Relaxed structures from a DFT study of interstitial H in amorphous In-Ga-Zn oxide (In:Ga:Zn = 1:1:4)

They can include metastable forms and reference structures, such as a clean host or a free molecule. Learned potentials proposed many of the starting structures, and made any amorphous part.

A periodic cell (Ga12HIn12O84Zn48, charge +1), relaxed in r2SCAN:
157
Lattice="12.4607 0 0 0 12.4607 0 0 0 12.4607" pbc="T T T"
Zn 3.811 3.14 0.018
O 10.745 6.49 0.041
O 7.643 7.851 0.015
Zn 5.86 12.109 0.03
Zn 2.31 0.48 0.127
O 2.509 9.977 0.107
Zn 9.434 10.486 0.113
Zn 11.546 8.223 0.296
O 7.852 11.647 0.304
Zn 1.267 5.627 0.373
Zn 6.908 2.796 0.515
Zn 7.706 5.871 0.451
In 2.51 8.021 0.517
O 11.472 1.501 0.569
O 3.206 4.907 0.683
O 4.134 0.089 0.77
Ga 4.524 6.085 1.1
O 0.667 7.435 1.236
In 0.16 3.038 1.252
O 5.459 9.879 1.389
Ga 11.804 12.399 1.407
O 8.482 1.961 1.46
O 5.251 2.919 1.472
O 10.153 9.242 1.48
Zn 3.723 10.793 1.469
O 1.151 11.975 1.519
O 10.558 3.961 1.607
O 6.155 5.755 1.716
Ga 10.533 5.834 1.761
Zn 8.466 8.303 1.771
O 8.816 6.383 2.033
Zn 8.08 0.183 2.071
O 3.613 7.311 2.217
Zn 4.675 1.196 2.29
O 0.994 4.652 2.332
Zn 2.805 3.906 2.425
Zn 5.229 8.429 2.69
O 3.021 2.012 2.867
O 6.216 0.239 3.093
In 9.312 2.998 3.092
O 11.32 12.009 3.101
Zn 5.755 3.853 3.243
Zn 0.557 7.689 3.187
O 7.206 8.722 3.175
O 3.067 10.476 3.212
Ga 1.304 11.028 3.17
Zn 7.282 6.171 3.263
O 0.181 9.597 3.311
Zn 6.724 10.684 3.292
O 11.342 6.438 3.413
O 8.644 11.265 3.428
O 0.15 2.379 3.482
In 10.556 10.088 3.462
O 7.644 4.17 3.574
O 4.007 4.723 3.659
Ga 1.79 1.698 4.141
In 12.357 4.601 4.166
Ga 3.545 6.454 4.171
O 5.178 7.295 4.294
Zn 11.521 0.947 4.392
O 1.765 6.868 4.421
O 1.398 12.374 4.538
O 9.56 1.46 4.564
O 10.382 4.035 4.696
Zn 5.882 1.146 4.849
Zn 3.917 10.998 4.827
O 8.143 6.71 4.937
Zn 10.136 7.054 4.964
O 5.808 10.254 5.025
Zn 8.648 12.278 5.122
O 5.618 3.016 5.167
Zn 8.552 4.823 5.239
In 6.654 8.299 5.316
O 10.552 8.945 5.254
Zn 3.806 3.747 5.558
O 2.222 2.635 5.652
O 4.384 0.234 5.793
O 3.47 5.686 6.105
O 0.452 4.856 6.196
O 2.661 10.481 6.234
O 7.156 0.486 6.318
O 11.923 1.319 6.266
Zn 1.613 6.42 6.332
In 10.12 2.557 6.394
Ga 1.424 11.853 6.36
Zn 5.854 11.514 6.546
Zn 12.166 9.101 6.748
O 12.362 10.978 6.73
O 9.388 11.416 6.733
O 8.458 3.725 6.762
Zn 9.403 9.515 6.829
O 10.073 6.346 6.853
In 6.476 3.396 7.139
O 4.872 8.034 7.147
O 7.749 8.491 7.109
O 6.395 5.537 7.151
In 0.851 2.728 7.252
Ga 4.732 6.218 7.327
Zn 3.822 1.175 7.431
Zn 8.104 6.412 7.408
O 1.262 7.987 7.51
Zn 11.065 12.22 7.529
O 4.365 3.128 7.623
Zn 11.536 5.27 7.559
In 3.215 9.183 7.641
O 1.881 0.636 7.706
Zn 8.275 0.127 7.949
O 11.389 3.414 7.964
O 9.771 1.33 8.145
O 5.198 10.541 8.089
O 10.766 8.931 8.188
Zn 6.271 8.882 8.323
Zn 10.26 7.18 8.721
O 1.813 3.512 8.996
O 3.941 5.793 8.964
O 5.001 0.787 9.066
Ga 3.564 3.974 9.084
O 6.991 3.163 9.198
O 11.896 6.281 9.343
Zn 0.902 0.188 9.361
O 8.626 6.35 9.416
O 11.583 11.736 9.446
Ga 10.588 2.434 9.456
Ga 5.734 11.614 9.48
O 7.573 11.752 9.552
In 0.921 7.731 9.7
O 2.903 8.884 9.673
Zn 11.007 9.975 9.803
O 12.283 1.754 10.04
Ga 5.731 2.176 10.08
Zn 8.219 4.425 10.078
O 6.338 8.325 10.088
H 8.578 10.29 10.233
Zn 3.795 7.041 10.38
O 10.091 3.925 10.467
O 4.35 3.279 10.622
Zn 8.157 7.791 10.581
O 9.189 9.675 10.704
Zn 1.094 3.045 10.757
Zn 3.197 10.508 10.771
O 1.829 11.909 10.907
O 9.63 1.457 10.967
Zn 11.29 5.346 11.002
O 12.284 9.024 11.038
Zn 8.127 0.374 11.116
Zn 11.245 0.394 11.131
O 5.125 10.856 11.067
O 1.974 6.803 11.257
O 6.447 1.364 11.59
O 0.206 4.312 11.943
Zn 0.67 10.607 11.922
In 5.915 8.993 11.996
O 7.892 4.197 12.053
O 4.501 7.396 12.154
Zn 9.661 2.935 12.355
O 11.284 11.316 12.425
O 1.982 2.352 12.458

A periodic cell (Ga12HIn12O84Zn48, charge +1), relaxed in HSE06:
157
Lattice="12.4607 0 0 0 12.4607 0 0 0 12.4607" pbc="T T T"
O 1.983 2.348 0.007
Zn 3.805 3.149 0.013
O 7.637 7.853 0.001
Zn 5.858 12.098 0.02
Zn 2.313 0.474 0.132
O 10.777 6.477 0.057
O 2.503 9.963 0.105
Zn 9.444 10.5 0.117
Zn 11.556 8.214 0.302
O 7.861 11.661 0.313
Zn 1.257 5.628 0.386
Zn 7.699 5.876 0.446
Zn 6.906 2.794 0.517
In 2.521 8.016 0.509
O 11.49 1.498 0.582
O 3.201 4.908 0.693
O 4.136 0.077 0.775
Ga 4.52 6.083 1.097
In 0.16 3.038 1.248
O 0.69 7.44 1.24
O 5.449 9.853 1.352
Ga 11.819 12.396 1.411
O 8.48 1.972 1.472
O 5.25 2.924 1.475
O 10.152 9.248 1.484
Zn 3.725 10.777 1.464
O 1.157 11.973 1.529
O 10.559 3.956 1.626
O 6.154 5.782 1.705
Ga 10.54 5.825 1.769
Zn 8.465 8.3 1.752
O 8.826 6.384 2.018
Zn 8.072 0.191 2.078
O 3.626 7.32 2.199
Zn 4.668 1.196 2.28
O 0.981 4.634 2.345
Zn 2.803 3.914 2.44
Zn 5.252 8.418 2.672
O 3.031 2.025 2.898
O 6.216 0.246 3.101
In 9.303 2.999 3.096
O 11.318 12.007 3.096
Zn 7.305 6.151 3.248
Zn 0.571 7.692 3.189
O 7.214 8.735 3.166
O 3.067 10.494 3.213
Ga 1.308 11.03 3.174
Zn 5.743 3.84 3.259
O 0.18 9.606 3.311
Zn 6.743 10.698 3.322
O 11.352 6.422 3.416
O 8.657 11.27 3.437
O 0.154 2.376 3.487
In 10.564 10.092 3.453
O 7.637 4.164 3.569
O 4.009 4.74 3.662
Ga 1.79 1.697 4.151
In 12.328 4.57 4.16
Ga 3.566 6.468 4.179
O 5.191 7.306 4.295
Zn 11.519 0.95 4.388
O 1.814 6.944 4.431
O 1.397 12.374 4.546
O 9.564 1.469 4.563
O 10.369 4.024 4.695
Zn 3.914 10.975 4.838
Zn 5.883 1.14 4.876
O 8.15 6.701 4.926
Zn 10.139 7.055 4.966
O 5.809 10.238 5.024
Zn 8.662 12.283 5.129
O 5.613 3.013 5.18
Zn 8.54 4.812 5.24
O 10.541 8.951 5.235
In 6.681 8.297 5.279
Zn 3.798 3.745 5.563
O 2.206 2.641 5.66
O 4.382 0.221 5.801
O 3.476 5.682 6.106
O 0.441 4.874 6.162
O 7.158 0.455 6.316
O 11.913 1.322 6.269
Zn 1.617 6.422 6.307
O 2.664 10.479 6.256
In 10.115 2.553 6.397
Ga 1.431 11.851 6.362
Zn 5.846 11.496 6.543
O 8.44 3.695 6.744
O 12.378 10.979 6.746
O 9.4 11.418 6.74
Zn 12.162 9.109 6.76
Zn 9.403 9.517 6.821
O 10.068 6.339 6.853
In 6.465 3.421 7.147
O 7.731 8.499 7.08
O 6.391 5.548 7.151
O 4.829 8.028 7.176
In 0.847 2.712 7.254
Ga 4.725 6.216 7.333
Zn 3.826 1.161 7.442
Zn 8.095 6.438 7.416
Zn 11.542 5.262 7.544
O 1.251 7.978 7.521
Zn 11.07 12.223 7.529
O 4.371 3.119 7.628
In 3.18 9.162 7.645
O 1.876 0.633 7.707
Zn 8.283 0.129 7.947
O 11.397 3.408 7.949
O 9.769 1.345 8.147
O 5.2 10.547 8.096
O 10.756 8.933 8.187
Zn 6.248 8.883 8.3
Zn 10.273 7.17 8.708
O 1.815 3.493 8.989
O 3.942 5.772 8.965
O 5.007 0.782 9.072
Ga 3.561 3.959 9.079
O 6.972 3.178 9.196
O 11.901 6.281 9.341
Zn 0.902 0.185 9.367
O 8.627 6.371 9.415
O 11.585 11.743 9.45
Ga 10.592 2.436 9.453
Ga 5.742 11.612 9.482
O 7.575 11.764 9.555
In 0.909 7.731 9.706
O 2.877 8.883 9.669
Zn 11.002 9.983 9.798
O 12.281 1.757 10.037
Ga 5.728 2.174 10.076
Zn 8.215 4.433 10.078
O 6.356 8.361 10.076
H 8.58 10.318 10.241
O 10.089 3.929 10.448
Zn 3.761 7.02 10.374
O 4.343 3.269 10.617
Zn 8.159 7.825 10.568
O 9.189 9.702 10.705
Zn 1.094 3.038 10.76
Zn 3.2 10.5 10.774
O 1.832 11.904 10.909
O 9.635 1.464 10.974
Zn 11.295 5.337 11.001
O 12.278 9.021 11.03
Zn 8.123 0.387 11.122
Zn 11.247 0.406 11.137
O 5.127 10.851 11.061
O 1.958 6.811 11.26
O 6.441 1.366 11.588
O 0.211 4.306 11.949
Zn 0.671 10.603 11.909
In 5.902 8.971 11.979
O 7.895 4.198 12.054
O 4.496 7.378 12.134
Zn 9.649 2.942 12.355
O 11.297 11.324 12.427

A periodic cell (Ga12HIn12O84Zn48, charge +1), relaxed in r2SCAN:
157
Lattice="12.4607 0 0 0 12.4607 0 0 0 12.4607" pbc="T T T"
O 7.601 7.688 0.044
O 2.506 9.987 0.042
Zn 5.934 11.886 0.038
Zn 2.358 0.46 0.076
Zn 9.47 10.441 0.098
Zn 11.565 8.304 0.245
Zn 1.308 5.627 0.274
O 7.934 11.659 0.315
Zn 6.967 2.587 0.423
In 2.499 8.026 0.396
Zn 7.651 5.728 0.506
O 11.418 1.548 0.559
O 4.181 0.005 0.68
O 3.204 4.9 0.653
Ga 4.501 6.129 0.987
O 0.659 7.414 1.14
O 5.518 9.805 1.127
O 5.23 2.794 1.236
In 0.14 3.066 1.227
Zn 3.789 10.696 1.378
Ga 11.834 12.439 1.372
O 8.521 2.01 1.54
O 10.142 9.176 1.536
O 1.185 12.058 1.493
O 10.559 4.025 1.617
O 6.085 5.677 1.702
Ga 10.485 5.886 1.729
Zn 8.428 8.259 1.809
Zn 8.18 0.199 2.068
O 8.729 6.29 2.099
O 3.662 7.364 2.145
Zn 4.68 1.119 2.197
O 0.987 4.689 2.28
Zn 2.743 3.887 2.377
Zn 5.332 8.445 2.56
Zn 5.587 3.975 2.705
O 3.086 2.017 2.828
O 6.238 0.266 3.068
Zn 0.598 7.71 3.1
O 3.124 10.502 3.132
Ga 1.358 11.048 3.091
O 11.329 12.044 3.062
In 9.292 3.15 3.172
O 7.195 8.837 3.157
O 0.227 9.62 3.222
O 11.363 6.494 3.322
O 0.212 2.389 3.426
Zn 7.202 6.106 3.418
In 10.598 10.109 3.445
Zn 6.786 10.77 3.374
O 8.694 11.315 3.438
O 7.372 4.054 3.598
O 3.999 4.686 3.582
Ga 1.839 1.69 4.094
In 12.366 4.62 4.114
Ga 3.621 6.463 4.058
O 5.35 7.162 4.165
Zn 11.515 1.004 4.332
O 1.844 6.909 4.323
H 6.933 3.673 4.437
O 9.559 1.537 4.543
O 1.433 12.375 4.476
O 10.44 4.096 4.675
Zn 5.905 1.198 4.808
Zn 3.919 11.055 4.764
O 8.15 6.804 4.941
Zn 10.161 7.059 4.866
O 5.778 10.278 5.01
Zn 8.689 12.349 5.11
O 5.762 3.067 5.247
O 10.552 8.958 5.22
In 6.654 8.34 5.324
Zn 3.889 3.732 5.466
O 2.306 2.61 5.612
O 4.39 0.292 5.725
O 3.534 5.68 5.97
O 0.537 4.848 6.137
O 2.653 10.499 6.138
O 11.937 1.361 6.2
Zn 1.661 6.44 6.219
O 7.153 0.515 6.284
In 10.146 2.675 6.337
Zn 8.465 5.531 6.325
Ga 1.407 11.854 6.29
Zn 5.842 11.562 6.505
O 8.412 3.721 6.722
Zn 12.105 9.097 6.716
O 12.358 10.975 6.677
O 9.424 11.459 6.682
O 10.224 6.323 6.76
Zn 9.372 9.556 6.807
O 4.83 8.056 6.999
O 7.677 8.684 7.121
In 0.875 2.728 7.178
In 6.481 3.353 7.236
Ga 4.702 6.241 7.24
Zn 3.78 1.209 7.359
O 6.441 5.614 7.417
O 1.247 7.968 7.429
In 3.157 9.189 7.545
Zn 11.083 12.234 7.482
O 1.861 0.631 7.644
O 4.362 3.155 7.588
Zn 11.685 5.307 7.561
Zn 8.308 0.158 7.894
O 11.426 3.444 7.945
O 5.082 10.616 8.032
O 9.802 1.37 8.072
O 10.717 8.908 8.144
Zn 6.182 9.043 8.238
Zn 10.069 7.153 8.54
O 3.869 5.805 8.847
O 1.794 3.49 8.964
Ga 3.534 3.989 9.034
Zn 7.041 6.614 8.954
O 4.891 0.827 9.052
Zn 0.904 0.143 9.3
O 6.993 3.123 9.261
O 11.814 6.335 9.305
Ga 10.627 2.401 9.411
Ga 5.682 11.681 9.417
O 11.59 11.657 9.394
O 7.498 11.814 9.417
In 0.903 7.732 9.633
O 2.874 8.908 9.578
O 8.726 6.297 9.742
O 5.941 7.939 9.807
Zn 10.892 9.918 9.811
O 12.284 1.689 10.018
Ga 5.688 2.139 10.105
Zn 8.296 4.238 10.179
Zn 3.86 7.141 10.22
O 10.159 3.835 10.511
O 4.356 3.332 10.571
Zn 1.062 3.01 10.719
Zn 3.238 10.491 10.712
O 1.888 11.916 10.833
O 9.612 1.378 10.919
Zn 11.305 5.333 10.921
O 5.21 10.717 10.944
Zn 8.135 0.237 11.022
Zn 11.206 0.294 11.042
O 12.376 9.021 11.004
O 9.473 9.363 10.976
O 2.013 6.784 11.153
Zn 9.121 7.524 11.265
O 6.435 1.223 11.53
In 6.041 8.835 11.752
Zn 0.69 10.634 11.811
O 0.195 4.328 11.9
O 7.912 4.09 12.098
O 4.503 7.383 12.066
O 1.95 2.335 12.419
Zn 9.738 2.771 12.406
Zn 3.752 3.135 12.387
O 10.591 6.571 12.405
O 11.341 11.322 12.424

A periodic cell (Ga12HIn12O84Zn48, charge +1), relaxed in HSE06:
157
Lattice="12.4607 0 0 0 12.4607 0 0 0 12.4607" pbc="T T T"
O 7.591 7.692 0.034
O 2.507 9.975 0.036
Zn 5.93 11.881 0.021
Zn 2.358 0.461 0.077
Zn 9.479 10.452 0.101
Zn 11.569 8.293 0.242
Zn 1.305 5.627 0.28
O 7.934 11.668 0.316
Zn 6.963 2.592 0.422
In 2.505 8.025 0.388
Zn 7.644 5.732 0.511
O 11.423 1.559 0.584
O 4.183 0.002 0.68
O 3.197 4.902 0.666
Ga 4.492 6.13 0.989
O 0.677 7.417 1.137
O 5.507 9.788 1.103
O 5.226 2.8 1.237
In 0.138 3.074 1.228
Zn 3.787 10.693 1.37
Ga 11.843 12.443 1.372
O 10.139 9.183 1.541
O 1.187 12.059 1.495
O 8.514 2.018 1.552
O 10.557 4.025 1.648
O 6.076 5.683 1.695
Ga 10.48 5.881 1.738
Zn 8.427 8.26 1.799
Zn 8.158 0.203 2.07
O 8.728 6.295 2.096
O 3.668 7.374 2.131
Zn 4.675 1.123 2.19
O 0.972 4.674 2.3
Zn 2.736 3.894 2.394
Zn 5.339 8.444 2.552
Zn 5.579 3.988 2.697
O 3.09 2.027 2.85
O 6.236 0.275 3.075
Zn 0.611 7.712 3.099
O 3.12 10.52 3.125
Ga 1.357 11.052 3.09
O 11.329 12.043 3.056
In 9.275 3.143 3.181
O 7.194 8.837 3.152
O 0.226 9.629 3.214
O 11.367 6.484 3.323
O 0.214 2.389 3.435
Zn 7.213 6.099 3.419
In 10.607 10.116 3.432
Zn 6.798 10.776 3.396
O 8.701 11.315 3.438
O 7.358 4.047 3.604
O 3.999 4.699 3.584
Ga 1.839 1.69 4.103
In 12.327 4.592 4.11
Ga 3.637 6.472 4.067
O 5.363 7.161 4.164
Zn 11.514 1.007 4.329
O 1.889 6.98 4.332
H 6.908 3.667 4.435
O 9.564 1.542 4.547
O 1.433 12.375 4.48
O 10.413 4.083 4.681
Zn 5.911 1.192 4.838
Zn 3.911 11.039 4.768
O 8.162 6.801 4.939
Zn 10.171 7.084 4.862
O 5.764 10.257 4.994
Zn 8.705 12.343 5.11
O 10.551 8.978 5.202
O 5.773 3.069 5.266
In 6.667 8.337 5.3
Zn 3.891 3.73 5.47
O 2.298 2.612 5.617
O 4.391 0.281 5.733
O 3.539 5.677 5.969
O 0.531 4.856 6.103
O 11.932 1.365 6.203
Zn 1.662 6.439 6.193
O 2.659 10.501 6.16
O 7.16 0.467 6.27
In 10.141 2.663 6.345
Zn 8.523 5.504 6.287
Ga 1.417 11.855 6.293
Zn 5.834 11.532 6.494
O 8.414 3.715 6.738
Zn 12.102 9.106 6.726
O 12.379 10.975 6.694
O 9.443 11.465 6.686
O 10.248 6.327 6.752
Zn 9.369 9.563 6.801
O 4.796 8.052 7.012
O 7.653 8.721 7.082
In 0.874 2.716 7.173
In 6.476 3.404 7.242
Ga 4.687 6.242 7.249
Zn 3.788 1.197 7.368
O 6.421 5.625 7.427
O 1.242 7.957 7.439
In 3.132 9.171 7.544
Zn 11.092 12.233 7.483
O 1.859 0.633 7.644
O 4.37 3.151 7.595
Zn 11.701 5.299 7.553
Zn 8.315 0.157 7.884
O 11.438 3.437 7.93
O 5.09 10.614 8.04
O 9.802 1.381 8.078
O 10.706 8.908 8.139
Zn 6.163 9.026 8.222
Zn 10.086 7.142 8.534
O 3.857 5.793 8.85
O 1.791 3.477 8.955
Ga 3.527 3.979 9.029
Zn 7.033 6.598 8.97
O 4.895 0.819 9.058
Zn 0.91 0.142 9.305
O 6.972 3.144 9.26
O 11.825 6.331 9.306
Ga 10.637 2.402 9.407
Ga 5.694 11.677 9.413
O 11.597 11.657 9.396
O 7.501 11.833 9.416
In 0.903 7.724 9.637
O 2.863 8.906 9.57
O 8.727 6.309 9.741
O 5.944 7.938 9.807
Zn 10.898 9.914 9.805
O 12.284 1.689 10.019
Ga 5.682 2.139 10.096
Zn 8.3 4.225 10.19
Zn 3.848 7.137 10.214
O 10.162 3.832 10.492
O 4.343 3.321 10.563
Zn 1.058 3.01 10.723
Zn 3.243 10.485 10.71
O 1.895 11.912 10.834
O 9.618 1.381 10.928
Zn 11.299 5.329 10.925
O 5.218 10.709 10.935
Zn 8.128 0.255 11.024
Zn 11.204 0.295 11.034
O 12.383 9.013 10.997
O 9.491 9.368 10.987
O 2.007 6.793 11.156
Zn 9.113 7.536 11.263
O 6.43 1.234 11.524
In 6.023 8.82 11.748
Zn 0.693 10.631 11.798
O 0.193 4.329 11.909
O 7.919 4.092 12.104
O 4.498 7.368 12.057
O 1.948 2.338 12.428
Zn 9.738 2.756 12.421
Zn 3.749 3.147 12.384
O 10.589 6.568 12.417
O 11.353 11.335 12.423

A periodic cell (Ga12HIn12O84Zn48, charge +1), relaxed in r2SCAN:
157
Lattice="12.4607 0 0 0 12.4607 0 0 0 12.4607" pbc="T T T"
O 2 2.329 0.025
Zn 3.821 3.139 0.035
Zn 11.316 8.274 0.012
Zn 5.866 12.153 0.014
Zn 2.338 0.454 0.132
O 7.619 7.976 0.064
O 2.551 10.015 0.12
Zn 9.414 10.434 0.073
O 7.86 11.636 0.275
Zn 1.175 5.663 0.36
Zn 7.58 6.046 0.373
Zn 6.955 2.861 0.493
In 2.411 8.057 0.496
O 11.477 1.533 0.605
O 3.194 4.892 0.665
O 4.156 0.099 0.811
Ga 4.463 6.108 1.038
O 0.557 7.467 1.17
In 0.221 3.04 1.284
O 8.527 1.991 1.413
O 5.529 9.886 1.419
Ga 11.82 12.403 1.397
O 5.291 2.998 1.5
O 10.153 9.261 1.539
Zn 3.792 10.773 1.49
O 10.612 3.959 1.65
O 1.174 12.038 1.557
Ga 10.551 5.834 1.697
O 6.074 6.243 1.816
Zn 8.487 8.329 1.802
O 8.827 6.375 1.92
Zn 8.087 0.193 2.022
O 3.515 7.299 2.173
Zn 4.691 1.254 2.284
O 1.015 4.684 2.345
Zn 2.843 3.99 2.454
Zn 5.383 8.203 2.496
O 3.08 2.113 2.943
O 6.242 0.302 3.072
In 9.349 3.005 3.093
Zn 0.461 7.725 3.111
O 3.013 10.367 3.148
O 11.337 12.032 3.103
Zn 7.439 6.034 3.187
O 7.202 8.673 3.211
Zn 6.682 10.661 3.204
Ga 1.318 11.052 3.173
Zn 5.732 3.813 3.319
O 11.281 6.446 3.392
O 0.188 9.633 3.388
O 8.613 11.26 3.369
O 0.16 2.403 3.496
In 10.561 10.105 3.46
O 7.639 4.116 3.569
O 4.063 4.856 3.67
Ga 3.423 6.556 4.091
Ga 1.791 1.756 4.155
In 12.344 4.673 4.164
Zn 11.514 0.971 4.384
O 1.618 6.82 4.388
O 4.708 7.871 4.415
O 9.546 1.451 4.55
O 1.544 12.401 4.536
O 10.384 4.034 4.726
Zn 3.934 9.745 4.664
Zn 6.014 1.206 4.808
O 8.079 6.665 4.898
Zn 10.091 7.063 4.959
O 5.834 10.253 4.986
Zn 8.629 12.24 5.064
O 5.582 3.035 5.194
O 10.518 8.936 5.239
H 3.69 0.055 5.326
Zn 8.58 4.833 5.305
In 6.646 8.265 5.265
Zn 3.776 3.819 5.577
O 2.217 2.666 5.69
O 4.385 0.439 5.875
O 3.438 5.752 6.086
O 2.82 10.426 6.148
O 0.414 4.857 6.224
O 7.106 0.395 6.255
O 11.922 1.331 6.259
Zn 1.576 6.431 6.333
Ga 1.514 11.764 6.305
In 10.101 2.525 6.406
Zn 5.718 11.476 6.451
O 12.421 10.944 6.629
O 8.41 3.645 6.732
Zn 12.134 9.081 6.72
O 9.42 11.417 6.668
O 9.986 6.319 6.836
Zn 9.378 9.517 6.818
O 6.36 5.576 7.126
O 7.721 8.496 7.065
In 6.44 3.443 7.175
O 4.872 8.057 7.218
In 0.8 2.759 7.252
Ga 4.688 6.248 7.339
Zn 11.456 5.261 7.546
Zn 8.041 6.467 7.512
O 1.268 7.999 7.512
Zn 11.103 12.177 7.468
Zn 3.735 1.303 7.583
O 4.335 3.212 7.636
O 1.906 0.547 7.672
In 3.215 9.209 7.706
Zn 8.265 0.105 7.874
O 11.332 3.411 8.011
O 9.774 1.284 8.132
O 10.75 8.913 8.145
O 5.124 10.584 8.071
Zn 6.289 8.953 8.322
Zn 10.243 7.184 8.743
O 1.809 3.43 9.012
O 3.883 5.815 8.966
O 4.936 0.855 9.109
Ga 3.531 4.001 9.126
O 6.99 3.183 9.201
Zn 0.925 0.151 9.324
O 11.868 6.239 9.332
O 11.639 11.641 9.345
Ga 5.682 11.668 9.445
Ga 10.544 2.374 9.481
O 8.618 6.361 9.454
O 7.492 11.837 9.456
In 0.93 7.674 9.677
O 2.927 8.872 9.708
Zn 11.004 9.912 9.816
O 12.266 1.692 10.029
Ga 5.744 2.219 10.114
O 6.509 8.447 10.079
Zn 8.174 4.477 10.153
Zn 3.774 7.041 10.399
O 4.34 3.305 10.641
O 10.011 3.799 10.61
Zn 8.325 7.944 10.631
Zn 1.077 2.968 10.78
Zn 3.199 10.513 10.773
O 9.666 1.292 10.943
O 1.853 11.933 10.896
Zn 11.264 0.228 11.018
Zn 8.103 0.29 11.047
Zn 11.256 5.253 10.969
O 0.011 9.037 10.977
O 9.723 9.21 11.067
O 5.114 10.91 11.054
O 1.969 6.758 11.256
O 6.478 1.396 11.605
O 0.205 4.268 11.938
Zn 0.711 10.604 11.911
O 7.488 4.417 11.976
In 5.928 9.06 11.953
O 4.486 7.46 12.134
Zn 9.858 2.659 12.412
O 10.761 6.435 12.434
O 11.345 11.31 12.427

A periodic cell (Ga12HIn12O84Zn48, charge +1), relaxed in HSE06:
157
Lattice="12.4607 0 0 0 12.4607 0 0 0 12.4607" pbc="T T T"
O 1.998 2.327 0.035
Zn 3.812 3.156 0.029
Zn 5.861 12.146 0.004
Zn 2.339 0.451 0.139
O 7.607 7.973 0.051
O 2.546 9.999 0.123
Zn 9.423 10.45 0.075
O 7.867 11.652 0.278
Zn 1.163 5.668 0.368
Zn 7.572 6.045 0.378
Zn 6.946 2.867 0.49
In 2.422 8.048 0.491
O 11.485 1.539 0.629
O 3.193 4.899 0.681
O 4.155 0.086 0.815
Ga 4.462 6.112 1.044
O 0.587 7.463 1.177
In 0.224 3.045 1.285
O 8.528 2.007 1.415
O 5.528 9.873 1.394
Ga 11.832 12.404 1.4
O 5.284 2.998 1.501
O 10.147 9.272 1.542
Zn 3.794 10.757 1.489
O 1.177 12.036 1.568
O 10.625 3.963 1.686
Ga 10.561 5.832 1.71
O 6.074 6.241 1.816
Zn 8.485 8.328 1.779
O 8.839 6.379 1.906
Zn 8.079 0.205 2.025
O 3.532 7.315 2.165
Zn 4.682 1.253 2.275
O 1.006 4.666 2.369
Zn 2.842 3.996 2.469
Zn 5.4 8.204 2.488
O 3.086 2.121 2.97
O 6.243 0.316 3.077
In 9.339 3.007 3.093
Zn 0.475 7.728 3.113
O 11.322 12.035 3.094
Zn 7.46 6.034 3.174
O 7.215 8.68 3.203
O 3.026 10.384 3.16
Zn 6.696 10.671 3.22
Ga 1.33 11.05 3.176
Zn 5.724 3.814 3.323
O 11.292 6.433 3.402
O 0.186 9.646 3.376
In 10.568 10.11 3.449
O 8.618 11.267 3.374
O 0.164 2.397 3.502
O 7.636 4.118 3.557
O 4.065 4.871 3.67
Ga 3.446 6.568 4.092
Ga 1.79 1.754 4.166
In 12.307 4.635 4.155
Zn 11.507 0.975 4.379
O 1.669 6.903 4.4
O 4.737 7.867 4.417
O 9.546 1.462 4.547
O 1.547 12.399 4.542
O 10.366 4.024 4.729
Zn 3.933 9.732 4.674
Zn 6.018 1.207 4.829
O 8.081 6.66 4.894
Zn 10.092 7.066 4.965
O 5.838 10.243 4.983
Zn 8.638 12.245 5.068
O 5.586 3.039 5.201
In 6.671 8.27 5.236
O 10.507 8.944 5.219
H 3.691 0.067 5.324
Zn 8.555 4.817 5.296
Zn 3.775 3.813 5.582
O 2.207 2.668 5.698
O 4.384 0.434 5.88
O 3.445 5.744 6.09
O 0.405 4.866 6.19
O 2.821 10.414 6.166
O 7.106 0.373 6.251
O 11.912 1.339 6.259
Zn 1.583 6.43 6.309
Ga 1.524 11.758 6.307
In 10.092 2.525 6.407
Zn 5.708 11.464 6.445
O 12.435 10.944 6.632
O 8.391 3.622 6.716
Zn 12.137 9.089 6.736
O 9.425 11.42 6.673
O 9.986 6.317 6.84
Zn 9.379 9.518 6.806
O 7.706 8.504 7.042
O 6.356 5.583 7.135
In 0.793 2.755 7.245
In 6.431 3.464 7.183
O 4.836 8.05 7.245
Ga 4.682 6.244 7.344
Zn 11.464 5.255 7.532
Zn 8.036 6.484 7.514
O 1.262 7.986 7.528
Zn 11.106 12.178 7.461
Zn 3.735 1.291 7.592
O 4.34 3.202 7.641
O 1.906 0.535 7.673
In 3.193 9.194 7.714
Zn 8.269 0.109 7.871
O 11.338 3.407 7.998
O 9.77 1.299 8.131
O 10.739 8.913 8.14
O 5.124 10.588 8.073
Zn 6.27 8.95 8.306
Zn 10.253 7.173 8.731
O 1.808 3.415 9.001
O 3.886 5.797 8.969
O 4.932 0.846 9.118
Ga 3.525 3.991 9.118
O 6.971 3.188 9.197
Zn 0.928 0.146 9.328
O 11.872 6.236 9.331
O 11.641 11.64 9.34
Ga 5.686 11.663 9.445
Ga 10.549 2.373 9.477
O 8.618 6.378 9.453
O 7.488 11.855 9.456
In 0.925 7.666 9.682
O 2.913 8.874 9.706
Zn 11.005 9.908 9.809
O 12.265 1.69 10.027
Ga 5.734 2.216 10.109
O 6.517 8.485 10.073
Zn 8.168 4.479 10.157
Zn 3.757 7.032 10.394
O 4.328 3.295 10.633
O 10.009 3.792 10.602
Zn 8.319 7.964 10.624
Zn 1.076 2.963 10.781
Zn 3.202 10.508 10.782
O 9.673 1.286 10.94
O 1.852 11.926 10.902
Zn 11.264 0.223 11.006
Zn 8.094 0.307 11.048
Zn 11.256 5.242 10.974
O 0.008 9.029 10.965
O 5.116 10.904 11.05
O 9.73 9.215 11.077
O 1.964 6.766 11.255
O 6.467 1.399 11.601
O 0.21 4.262 11.946
In 5.917 9.045 11.943
Zn 0.713 10.592 11.904
O 7.477 4.421 11.971
O 4.487 7.447 12.125
Zn 9.867 2.633 12.415
O 11.36 11.322 12.426
O 10.798 6.425 12.453
Zn 11.294 8.275 12.455
